Relaxed structures: amorphous Sb24Si16Se34.2Te25.8

A learned potential made each cell by melting and quenching, and set its density. DFT then relaxed only the atoms.

A cell of the glass (Sb20Se28Si13Te21), relaxed in r2SCAN-D3:
82
Lattice="14.0799 0 0 0 14.0799 0 0 0 14.0799" pbc="T T T"
Sb 4.01 10.12 0.11
Te 7.609 5.461 0.208
Te 10.442 12.591 0.217
Se 10.159 2.545 0.267
Te 5.772 2.169 0.611
Se 3.798 5.804 0.673
Se 13.268 0.965 0.941
Sb 13.376 9.276 0.856
Se 6.718 12.271 1.128
Si 9.642 0.585 1.379
Se 6.093 8.738 1.411
Si 7.284 0.37 1.625
Sb 10.474 6.402 1.598
Si 5.756 6.496 1.591
Sb 1.126 13.633 1.91
Se 1.609 8.596 1.988
Te 0.324 4.686 2.152
Se 12.132 8.184 2.927
Sb 10.897 11.98 2.919
Sb 11.816 4.038 3.056
Te 13.674 11.774 3.365
Si 6.369 12.224 3.391
Se 10.559 0.441 3.46
Sb 0.377 7.062 3.667
Se 9.006 7.2 3.701
Se 6.528 0.386 3.813
Se 5.439 5.902 3.763
Se 8.24 3.415 3.96
Se 4.375 11.337 4.058
Se 7.884 10.846 4.331
Si 7.618 5.576 4.382
Se 11.994 5.355 5.302
Sb 5.82 9.811 5.627
Te 1.856 4.492 5.834
Te 13.253 1.631 6.315
Si 8.005 3.314 6.276
Te 2.535 9.448 6.423
Si 13.517 4.147 6.514
Te 2.632 13.561 6.553
Se 7.456 5.496 6.667
Se 10.045 2.652 7
Te 9.884 12.804 7.014
Se 9.151 9 7.346
Te 6.441 1.709 7.408
Si 1.799 11.501 7.738
Se 13.599 11.465 7.663
Te 6.017 11.462 7.947
Sb 2.796 3.357 8.167
Si 8.528 11.055 8.165
Sb 1.037 1.025 8.292
Se 13.019 5.101 8.535
Sb 8.919 0.883 8.554
Sb 1.771 7.957 8.691
Sb 13.134 9.172 8.795
Si 8.913 8.557 9.611
Sb 12.156 2.66 9.848
Te 6.835 7.185 9.896
Sb 1.444 5.127 10.039
Se 2.425 11.617 9.951
Sb 4.003 9.519 10.088
Se 10.607 7.229 10.441
Se 8.952 10.709 10.409
Te 4.534 0.446 10.796
Te 9.687 3.671 10.835
Te 4.223 4.836 11.064
Se 12.965 10.122 11.216
Se 11.595 0.373 11.392
Sb 6.428 2.246 11.884
Te 13.792 3.644 11.967
Si 11.625 8.464 12.091
Se 8.1 0.221 12.203
Se 5.523 10.718 12.219
Si 9.914 1.603 12.25
Te 2.506 8.39 12.321
Sb 0.376 0.922 12.699
Si 4.404 6.683 12.717
Sb 6.817 7.928 12.728
Te 13.073 6.841 13.385
Te 1.527 12.149 13.546
Sb 3.97 14.007 13.532
Se 2.464 1.973 13.909
Te 10.092 9.265 13.865

A cell of the glass (Sb20Se28Si13Te21), relaxed in r2SCAN-D3:
82
Lattice="14.0799 0 0 0 14.0799 0 0 0 14.0799" pbc="T T T"
Se 11.245 13.077 0.079
Sb 10.089 2.247 0.192
Te 11.532 6.06 0.338
Sb 4.481 6.429 0.507
Se 8.396 4.183 0.82
Si 1.384 8.056 0.812
Se 4.962 2.853 0.88
Se 13.598 1.866 1.04
Se 1.209 5.762 1.239
Se 3.505 8.75 1.169
Se 5.624 12.263 1.299
Si 12.221 0.154 1.73
Te 2.568 0.695 2.144
Si 13.293 6.548 2.071
Si 1.141 12.708 2.126
Se 13.909 8.748 2.383
Te 10.389 1.463 2.849
Si 4.066 12.917 2.87
Se 10.529 8.948 2.97
Te 5.765 6.153 3.134
Se 13.229 12.784 3.21
Sb 5.846 3.346 3.269
Si 6.715 11.855 3.252
Se 2.476 11.34 3.408
Se 8.94 12.204 3.502
Se 6.613 9.598 3.712
Se 12.955 5.292 3.978
Te 3.093 3.613 4.073
Si 8.833 9.995 4.09
Se 9.145 5.36 4.42
Se 5.503 13.214 4.633
Sb 2.299 7.609 4.778
Si 11.158 6.164 5.14
Si 11.179 8.489 5.153
Te 13.696 1.989 5.617
Sb 3.986 5.632 5.919
Se 13.108 9.328 5.997
Se 9.721 2.013 6.088
Se 9.377 9.428 6.223
Si 9.225 4.184 6.399
Sb 2.249 2.066 6.49
Sb 0.423 7.15 6.702
Sb 3.223 9.831 6.774
Te 5.987 2.017 7.537
Te 11.084 5.45 7.574
Se 2.279 4.414 7.714
Te 7.116 4.504 7.771
Te 4.099 12.464 7.807
Te 5.222 8.259 7.998
Sb 10.506 12.929 8.109
Sb 13.138 2.799 8.339
Te 7.676 12.479 8.262
Sb 10.383 1.681 8.597
Te 1.56 9.295 9.041
Te 0.981 0.785 9.241
Se 9.17 9.04 9.65
Sb 7.179 0.755 9.786
Si 3.783 8.47 10.13
Sb 3.209 2.352 10.265
Sb 3.008 12.018 10.279
Se 12.406 7.34 10.451
Te 12.978 11.321 10.929
Sb 10.754 12.95 10.959
Sb 6.784 6.452 11.187
Se 3.652 6.56 11.217
Si 10.28 7.746 11.176
Se 9.36 5.693 11.329
Te 4.796 0.122 11.391
Te 12.157 3.291 11.438
Se 4.529 10.199 11.408
Sb 8.659 10.915 11.379
Te 6.127 3.682 11.525
Sb 13.474 5.874 12.345
Sb 13.89 1.325 12.513
Te 2.055 2.997 12.711
Se 0.59 8.586 12.857
Te 10.079 9.251 13.214
Se 7.95 0.879 13.516
Sb 12.993 10.834 13.707
Si 6.922 2.881 13.806
Te 6.887 7.536 13.763
Se 1.148 12.266 13.996

A cell of the glass (Sb18Se27Si13Te20), relaxed in r2SCAN-D3:
78
Lattice="13.8392 0 0 0 13.8392 0 0 0 13.8392" pbc="T T T"
Si 12.288 3.043 0.017
Si 8.466 8.266 0.456
Se 0.061 9.146 0.651
Te 11.656 12.459 0.823
Se 6.176 3.162 0.967
Te 8.498 10.712 1.033
Se 10.337 3.636 1.073
Sb 1.525 4.74 1.059
Sb 5.857 11.995 1.123
Sb 11.271 6.058 1.37
Sb 1.779 11.016 1.35
Se 13.571 2.088 1.64
Te 4.49 8.442 2.033
Te 8.746 6.838 2.518
Te 3.867 0.175 2.651
Si 5.889 1.709 2.756
Sb 1.337 7.052 2.758
Sb 11.507 0.89 2.893
Se 7.731 0.354 2.972
Sb 5.364 6.027 3.252
Te 12.749 5.712 3.788
Te 2.829 4.883 3.925
Si 5.063 9.34 4.346
Se 6.755 10.858 4.341
Se 13.537 0.231 4.397
Se 10.2 12.549 4.524
Se 13.237 10.356 4.6
Sb 10.841 9.317 4.747
Te 5.928 2.978 4.956
Sb 5.043 12.78 5.033
Te 10.357 3.069 5.142
Te 3.168 10.723 5.29
Si 12.33 12.355 5.262
Sb 8.178 1.279 5.429
Se 5.69 7.458 5.447
Te 11.53 7.058 6.31
Se 1.905 7.38 6.341
Te 2.526 0.386 6.88
Se 0.385 3.774 6.881
Sb 9.864 10.71 7.168
Si 1.707 5.541 7.669
Sb 11.253 2.355 7.796
Te 12.144 12.284 7.785
Si 2.092 2.594 7.9
Se 3.635 4.297 7.854
Te 7.621 5.78 7.924
Sb 0.531 8.795 8.088
Se 8.798 2.075 8.763
Te 10.695 8.438 8.796
Se 11.31 4.652 9.001
Te 6.78 9.766 9
Se 2.469 10.275 9.14
Si 9.074 4.268 9.33
Si 8.213 7.796 9.316
Sb 1.473 12.715 9.338
Te 0.899 6.564 9.805
Se 1.382 2.308 10.099
Se 3.704 13.236 10.634
Se 10.084 12.123 11.024
Se 5.163 2.857 11.079
Si 3.28 1.55 11.174
Si 8.355 7.015 11.57
Se 13.664 11.57 11.594
Te 8.473 4.517 11.742
Te 11.95 1.592 11.795
Sb 7.923 10.897 11.884
Sb 1.145 9.353 12.075
Sb 6.439 13.304 12.507
Se 10.138 7.98 12.701
Si 10.388 13.647 12.675
Se 13.294 4.89 13.016
Se 6.665 7.71 12.977
Se 3.252 10.494 13.106
Si 4.482 3.341 13.227
Se 8.533 0.892 13.31
Te 3.637 5.71 13.327
Se 2.791 1.815 13.422
Sb 0.367 13.12 13.619

A cell of the glass (Sb20Se28Si13Te21), relaxed in r2SCAN-D3:
82
Lattice="14.0799 0 0 0 14.0799 0 0 0 14.0799" pbc="T T T"
Sb 10.86 7.634 0.11
Te 13.533 5.27 0.234
Si 4.451 11.97 0.196
Se 8.454 0.538 0.329
Se 6.675 11.422 0.272
Si 10.618 14.061 0.745
Si 0.815 7.231 1.082
Se 8.924 9.103 1.136
Te 0.297 12.199 1.109
Te 1.469 2.316 1.541
Si 3.564 0.92 1.894
Te 11.946 1.715 1.948
Se 13.604 8.79 2.16
Se 10.598 12.306 2.188
Se 10.618 6.14 2.262
Te 2.732 6.29 2.432
Sb 3.238 11.146 2.416
Se 5.127 2.474 2.462
Si 9.047 7.642 2.856
Sb 12.77 13.376 3.175
Te 5.684 10.176 3.408
Se 7.094 6.585 3.468
Se 3.224 13.493 3.593
Te 8.749 3.077 3.859
Te 7.316 13.216 4.581
Sb 1.794 3.743 4.736
Sb 2.39 7.912 4.691
Sb 13.581 8.104 4.685
Se 9.441 8.785 4.82
Sb 4.404 2.359 4.965
Si 8.679 1.061 5.382
Te 13.897 10.817 5.432
Si 7.801 7.348 5.504
Sb 11.898 2.614 5.685
Se 10.795 0.258 5.769
Se 5.411 4.584 5.828
Si 7.584 3.924 5.935
Sb 4.707 10.364 6.012
Te 0.538 1.859 6.447
Te 2.271 5.823 6.603
Se 8.767 5.696 6.793
Sb 6.584 12.331 7.134
Te 6.144 8.206 7.167
Se 7.789 2.064 7.275
Sb 10.245 10.771 7.685
Sb 4.613 0.346 7.797
Sb 13.283 4.776 8.017
Se 11.179 3.256 8.112
Sb 13.097 10.941 8.188
Te 12.606 7.602 8.434
Te 2.837 12.343 8.438
Te 12.912 13.753 8.439
Te 9.455 12.78 9.445
Sb 10.08 8.436 9.452
Se 6.342 4.755 9.77
Sb 1.185 14.054 9.905
Sb 3.697 4.75 9.987
Te 3.331 7.569 10.095
Se 0.186 4.243 10.346
Te 4.818 1.079 10.579
Se 8.652 1.859 10.704
Se 7.229 9.89 10.886
Si 6.593 2.843 10.954
Sb 10.534 4.964 11.328
Se 11.182 9.769 11.403
Se 0.612 12.179 11.613
Sb 13.179 6.224 11.669
Sb 9.19 11.372 11.842
Se 3.924 10.97 12.279
Se 9.076 6.656 12.584
Si 3.361 7.22 12.592
Te 3.218 4.71 12.796
Si 5.927 9.947 12.75
Se 11.522 13.601 12.75
Te 0.735 1.775 13.031
Si 8.712 2.284 12.954
Se 6.699 3.345 13.191
Si 13.784 13.541 13.201
Se 10.665 3.344 13.378
Se 1.611 8.511 13.441
Te 5.552 7.675 13.746
Se 4.099 0.101 13.934

A cell of the glass (Sb20Se28Si13Te21), relaxed in r2SCAN-D3:
82
Lattice="14.0799 0 0 0 14.0799 0 0 0 14.0799" pbc="T T T"
Se 12.322 9.353 0.127
Se 13.788 12.642 0.361
Sb 5.539 4.321 0.664
Sb 2.639 11.232 0.667
Si 12.209 4.738 0.973
Se 0.421 5.129 1.147
Te 11.67 2.284 1.197
Te 9.001 3.028 1.154
Te 1.462 8.681 1.244
Te 5.151 9.798 1.178
Si 12.38 11.239 1.433
Te 4.475 0.134 1.676
Se 10.373 12.324 1.657
Sb 7.248 13.744 1.668
Te 0.983 1.547 2.327
Sb 8.356 5.958 2.692
Sb 7.189 11.027 2.66
Sb 11.251 6.362 2.804
Te 4.004 5.276 3.004
Sb 3.28 8.108 3.291
Sb 1.05 4.201 3.484
Te 12.898 10.685 3.797
Se 2.105 11.93 3.83
Si 10.902 12.254 3.934
Si 3.915 13.323 3.969
Sb 8.672 3.476 4.081
Se 11.452 0.372 4.409
Te 6.017 2.646 4.417
Se 7.522 7.83 4.4
Sb 7.603 0.237 4.531
Te 12.028 4.271 4.52
Sb 0.862 0.015 4.697
Te 5.828 12.031 5.013
Te 1.023 7.214 5.061
Se 9.361 11.525 5.309
Se 3.271 0.78 5.522
Te 11.078 8.147 6.321
Si 8.586 7.643 6.381
Se 4.65 7.236 6.556
Sb 10.997 0.044 6.985
Si 2.497 6.642 7.029
Te 8.597 5.221 7.113
Sb 11.397 5.47 7.098
Se 9.478 2.007 7.46
Se 2.251 4.404 7.512
Se 7.626 9.32 7.669
Se 13.128 1.33 7.852
Se 3.971 10.886 7.86
Te 7.085 13.299 8.12
Si 4.203 8.705 8.298
Se 13.141 11.617 8.572
Se 2.026 8.033 8.772
Se 2.071 13.731 8.841
Sb 10.488 11.488 9.04
Si 13.906 13.688 9.103
Si 6.283 8.584 9.419
Se 4.483 2.366 9.644
Si 2.961 4.07 9.711
Sb 8.383 0.996 9.803
Sb 5.124 12.314 9.89
Sb 13.581 5.239 10.147
Se 7.321 6.698 10.163
Te 10.971 8.993 10.34
Se 1.124 3.315 10.837
Se 3.697 5.908 10.858
Te 11.197 4.08 11.061
Te 6.494 10.248 11.26
Te 10.252 13.133 11.297
Sb 2.359 13.614 11.422
Se 13.712 14.065 11.389
Si 5.846 5.758 11.609
Si 5.229 2.324 11.83
Te 2.328 10.848 11.886
Se 7.001 3.798 12
Te 6.352 0.133 12.186
Se 13.5 6.828 12.228
Sb 12.944 11.511 12.175
Sb 10.027 9.574 12.869
Si 11.623 5.713 12.955
Se 3.693 3.021 13.371
Se 9.749 6.94 13.444
Se 5.576 6.702 13.659

A cell of the glass (Sb18Se27Si13Te21), relaxed in r2SCAN-D3:
79
Lattice="13.907 0 0 0 13.907 0 0 0 13.907" pbc="T T T"
Sb 5.524 9.921 0.047
Te 12.023 1.45 0.141
Sb 0.546 4.218 0.152
Te 12.219 8.95 0.169
Te 2.629 10.204 0.342
Sb 10.582 11.957 0.449
Te 8.48 3.668 0.647
Te 1.944 0.182 0.761
Si 2.53 2.669 0.827
Si 9.988 1.899 1.616
Te 8.811 10.057 1.553
Te 8.558 13.724 1.595
Sb 9.003 6.106 2.016
Sb 13.419 0.548 2.39
Se 11.466 5.36 2.467
Se 12.308 12.086 2.458
Sb 3.89 11.097 2.694
Si 3.114 3.166 3.04
Te 0.175 7.718 3.541
Te 3.972 8.365 3.64
Se 4.006 1.158 3.801
Se 4.71 4.568 3.847
Se 1.025 3.734 3.899
Te 10.943 2.26 3.958
Si 11.912 6.567 4.341
Se 2.074 11.633 4.403
Te 7.088 11.098 4.599
Se 10.12 7.747 5.033
Sb 10.394 13.565 4.959
Si 0.889 5.748 5.098
Si 4.893 2.709 5.254
Sb 6.208 8.787 5.549
Te 7.292 2.162 5.583
Sb 11.525 9.937 5.551
Sb 2.068 9.112 5.7
Se 12.886 12.991 5.68
Se 12.754 5.334 6.06
Sb 1.664 1.107 6.209
Sb 8.089 4.836 6.193
Sb 4.503 12.238 6.445
Se 2.467 6.372 6.505
Se 3.563 2.735 7.1
Se 4.308 9.743 7.275
Se 9.854 10.969 7.281
Se 10.298 0.876 7.366
Se 5.989 5.621 7.5
Se 12.952 9.243 7.626
Si 12.453 0.16 7.661
Te 2.129 12.789 7.895
Se 13.788 1.973 7.954
Se 9.891 4.483 7.972
Se 6.477 12.824 8.189
Si 11.6 10.727 8.746
Se 6.919 2.432 9.41
Se 12.7 12.647 9.438
Si 6.193 4.599 9.561
Si 8.806 3.65 9.83
Sb 9.03 13.854 9.858
Se 7.019 9.389 10.019
Si 6.197 11.526 10.007
Se 3.891 1.138 10.318
Se 4.071 4.975 10.344
Te 3.754 11.403 10.636
Se 10.662 9.929 10.682
Te 0.72 9.383 10.775
Se 7.846 5.492 10.879
Te 10.403 2.083 11.006
Sb 1.056 6.511 10.99
Te 12.15 6.232 11.093
Si 3.447 3.06 11.445
Te 0.912 3.175 11.476
Sb 5.002 8.622 11.508
Si 12.377 8.696 11.585
Te 7.237 12.766 11.988
Sb 4.4 13.585 12.394
Se 4.455 2.966 13.512
Te 1.945 6.647 13.678
Sb 9.471 7.94 13.7
Te 6.176 7.172 13.828
